Relaxed structures: F-43m ScPdSb(110) on I-42d CuInS2(110)

3 cells of ScPdSb(110) on 2 of CuInS2(110), with [1-1-2] along [1-10]; the film is strained by +1.3% and +0.3% in the plane and −0.5% along its normal. The learned potential PET-MAD placed the film on the substrate, for up to three pairs of terminations. DFT then relaxed up to 6 Å on each side of the interface, with the rest of the substrate held and the rest of the film rigid, and the same atoms of each slab alone.

The interface (24 Cu, 24 In, 30 Pd, 48 S, 30 Sb and 30 Sc atoms), relaxed in r2SCAN+rVV10:
186
Lattice="4.4591 6.3681 0 -9.0945 6.3681 0 0 0 57.6" pbc="T T F"
S 1.046 3.769 6.899
S -1.272 10.137 6.899
S -1.075 0.843 7.023
S -3.393 7.211 7.023
In -5.427 5.997 7.631
In 1.35 5.997 7.631
Cu -0.854 2.984 7.699
Cu -3.172 9.352 7.699
Cu -4.719 3.312 8.881
Cu 2.058 3.312 8.881
S -2.435 3.916 8.968
In -9.027 6.399 9.048
In -2.251 6.399 9.048
S -4.753 10.284 8.968
S -6.765 7.344 9.188
S 0.012 7.344 9.188
S -5.639 4.064 10.874
S 1.138 4.064 10.874
In -1.183 3.179 10.983
Cu -5.688 6.367 10.983
Cu 1.089 6.367 10.983
In -3.501 9.547 10.983
S -3.504 7.072 11.108
S 3.273 7.072 11.108
S -6.908 7.072 12.82
S -0.131 7.072 12.82
Cu 0 0 12.932
In -4.547 3.184 12.932
In 2.229 3.184 12.932
Cu -2.318 6.368 12.932
S -2.231 4.072 13.045
S -4.549 10.441 13.045
S -1.072 0.888 14.763
S -3.39 7.256 14.763
Cu -1.159 3.184 14.876
In -5.706 6.368 14.876
In 1.071 6.368 14.876
Cu -3.477 9.552 14.876
S 1.028 3.888 14.989
S -1.29 10.256 14.989
S -2.36 3.888 16.707
S -4.678 10.256 16.707
In 0 0 16.82
Cu -4.547 3.184 16.82
Cu 2.23 3.184 16.82
In -2.318 6.368 16.82
S -6.778 7.256 16.932
S -0.001 7.257 16.932
S -5.619 4.072 18.65
S 1.157 4.073 18.65
In -1.159 3.184 18.763
Cu -5.706 6.368 18.763
Cu 1.071 6.368 18.763
In -3.477 9.552 18.763
S -3.519 7.072 18.876
S 3.257 7.072 18.876
S -6.908 7.072 20.594
S -0.131 7.072 20.594
Cu 0 0 20.706
In -4.547 3.184 20.706
In 2.23 3.184 20.706
Cu -2.318 6.368 20.706
S -2.231 4.072 20.819
S -4.549 10.441 20.819
S -1.072 0.888 22.537
S -3.39 7.256 22.537
Cu -1.159 3.184 22.65
In -5.706 6.368 22.65
In 1.071 6.368 22.65
Cu -3.477 9.552 22.65
S 1.028 3.888 22.763
S -1.29 10.256 22.763
S -2.407 3.877 24.461
Cu -6.828 9.45 24.523
S -4.694 10.291 24.462
In -9.054 6.415 24.599
In -2.327 6.352 24.599
Cu -0.147 9.587 24.647
S -0.007 7.274 24.661
S -6.691 7.185 24.811
S 1.064 4.115 26.177
Cu 1.296 6.383 26.36
In -3.36 9.625 26.44
In -1.266 3.288 26.596
S -5.511 3.911 26.609
S -1.043 0.777 26.724
Cu -5.66 6.221 26.711
S -3.524 7.146 26.654
In 0.118 8.013 28.034
In 1.975 2.992 28.191
S -2.625 4.287 28.459
Cu -2.293 6.536 28.453
S -4.669 10.438 28.458
Cu -8.974 6.456 28.641
S -6.589 6.271 28.811
S 0.958 5.181 29.461
Pd -3.613 2.929 30.477
Sc -5.938 4.525 30.518
Sc -1.242 4.619 30.501
Sb -1.197 1.401 30.56
Sc 3.171 4.8 30.574
Sb -1.499 7.774 30.561
Pd -3.722 9.346 30.617
Pd 1.036 2.988 30.677
Sb -5.901 7.822 30.786
Sb -3.593 4.529 32.708
Sc 0.908 7.731 32.681
Pd -5.871 6.084 32.79
Pd -1.331 6.124 32.799
Sc -3.596 7.704 32.808
Sb -3.686 10.91 32.803
Sc 0.915 1.327 32.852
Sb 0.929 4.542 32.899
Pd 3.146 6.157 32.866
Pd -3.584 2.943 34.974
Sc -5.843 4.505 35.011
Sc -1.346 4.52 35.011
Sb -5.884 7.704 35.018
Sb -1.354 7.714 35.012
Pd -3.627 9.292 35.02
Sc -5.9 10.887 35.039
Sb -1.33 1.371 35.051
Pd 0.941 2.924 35.055
Sb -3.599 4.53 37.237
Sb 0.919 4.53 37.237
Pd -5.864 6.112 37.239
Pd -1.346 6.112 37.239
Pd 3.172 6.112 37.239
Sc -8.135 7.699 37.239
Sc -3.617 7.699 37.239
Sc 0.9 7.699 37.239
Sb -3.658 10.898 37.237
Sb -1.311 1.346 39.463
Pd -3.576 2.928 39.466
Pd 0.942 2.928 39.466
Sc -5.847 4.515 39.465
Sc -1.329 4.515 39.465
Sb -5.887 7.714 39.463
Sb -1.369 7.714 39.463
Pd -3.635 9.296 39.466
Sc -5.906 10.883 39.465
Sb -3.599 4.53 41.69
Sb 0.919 4.53 41.69
Pd -5.864 6.112 41.692
Pd -1.346 6.112 41.692
Pd 3.172 6.112 41.692
Sc -8.135 7.699 41.692
Sc -3.617 7.699 41.692
Sc 0.9 7.699 41.692
Sb -3.658 10.898 41.69
Sb -1.311 1.346 43.916
Pd -3.576 2.928 43.919
Pd 0.942 2.928 43.919
Sc -5.847 4.515 43.918
Sc -1.329 4.515 43.918
Sb -5.887 7.714 43.916
Sb -1.369 7.714 43.916
Pd -3.635 9.296 43.919
Sc -5.906 10.883 43.918
Sb -3.599 4.53 46.143
Sb 0.919 4.53 46.143
Pd -5.864 6.112 46.145
Pd -1.346 6.112 46.145
Pd 3.172 6.112 46.145
Sc -8.135 7.699 46.145
Sc -3.617 7.699 46.145
Sc 0.9 7.699 46.145
Sb -3.658 10.898 46.143
Pd -3.579 2.925 48.337
Pd 0.939 2.925 48.337
Pd -3.638 9.293 48.337
Sb -1.313 1.356 48.368
Sc -5.847 4.506 48.405
Sc -1.329 4.506 48.405
Sb -5.89 7.724 48.368
Sb -1.372 7.724 48.368
Sc -5.906 10.874 48.405
Pd -5.88 6.042 50.474
Pd -1.362 6.043 50.474
Pd 3.156 6.043 50.474
Sc -8.145 7.642 50.451
Sc -3.627 7.642 50.451
Sc 0.891 7.642 50.451
Sb -3.617 4.444 50.735
Sb 0.901 4.445 50.735
Sb -3.676 10.813 50.735

The strained slab of F-43m ScPdSb(110) alone (30 Pd, 30 Sb and 30 Sc atoms), relaxed in r2SCAN+rVV10:
90
Lattice="4.4591 6.3681 0 -9.0945 6.3681 0 0 0 33.6" pbc="T T F"
Sb -1.307 1.203 6.672
Sb -5.884 7.571 6.672
Sb -1.366 7.571 6.672
Sc -5.842 4.413 6.928
Sc -1.324 4.413 6.928
Sc -5.9 10.781 6.928
Pd -3.575 2.853 6.951
Pd 0.943 2.853 6.951
Pd -3.634 9.221 6.951
Sb -3.586 4.515 9.02
Sb 0.932 4.515 9.02
Sc -8.12 7.656 8.982
Sc -3.602 7.656 8.982
Sc 0.916 7.656 8.982
Sb -3.644 10.883 9.02
Pd -5.848 6.042 9.056
Pd -1.33 6.042 9.056
Pd 3.188 6.042 9.056
Sb -1.296 1.318 11.235
Pd -3.561 2.903 11.233
Pd 0.957 2.903 11.233
Sc -5.833 4.472 11.248
Sc -1.315 4.472 11.248
Sb -5.872 7.686 11.235
Sb -1.355 7.686 11.235
Pd -3.62 9.271 11.233
Sc -5.892 10.84 11.248
Sb -3.583 4.504 13.451
Sb 0.935 4.504 13.451
Pd -5.848 6.086 13.454
Pd -1.33 6.086 13.454
Pd 3.188 6.086 13.454
Sc -8.119 7.673 13.454
Sc -3.601 7.673 13.454
Sc 0.916 7.673 13.454
Sb -3.642 10.872 13.451
Sb -1.295 1.32 15.678
Pd -3.56 2.902 15.68
Pd 0.958 2.902 15.68
Sc -5.831 4.489 15.68
Sc -1.313 4.489 15.68
Sb -5.871 7.688 15.678
Sb -1.353 7.688 15.678
Pd -3.619 9.27 15.68
Sc -5.89 10.857 15.68
Sb -3.583 4.504 17.904
Sb 0.935 4.504 17.904
Pd -5.848 6.086 17.907
Pd -1.33 6.086 17.907
Pd 3.188 6.086 17.907
Sc -8.119 7.673 17.906
Sc -3.601 7.673 17.906
Sc 0.916 7.673 17.906
Sb -3.642 10.872 17.904
Sb -1.295 1.32 20.131
Pd -3.56 2.902 20.133
Pd 0.958 2.902 20.133
Sc -5.831 4.489 20.133
Sc -1.313 4.489 20.133
Sb -5.871 7.688 20.131
Sb -1.353 7.688 20.131
Pd -3.619 9.27 20.133
Sc -5.89 10.857 20.133
Sb -3.583 4.504 22.357
Sb 0.935 4.504 22.357
Pd -5.848 6.086 22.36
Pd -1.33 6.086 22.36
Pd 3.188 6.086 22.36
Sc -8.119 7.673 22.359
Sc -3.601 7.673 22.359
Sc 0.916 7.673 22.359
Sb -3.642 10.872 22.357
Sb -1.297 1.33 24.582
Pd -3.563 2.9 24.551
Pd 0.955 2.9 24.551
Sc -5.831 4.481 24.62
Sc -1.313 4.481 24.62
Sb -5.874 7.698 24.582
Sb -1.356 7.698 24.582
Pd -3.622 9.268 24.551
Sc -5.89 10.849 24.62
Pd -5.864 6.017 26.688
Pd -1.346 6.017 26.688
Pd 3.172 6.017 26.688
Sc -8.129 7.617 26.666
Sc -3.611 7.617 26.666
Sc 0.907 7.617 26.666
Sb -3.601 4.419 26.95
Sb 0.917 4.419 26.95
Sb -3.66 10.787 26.95
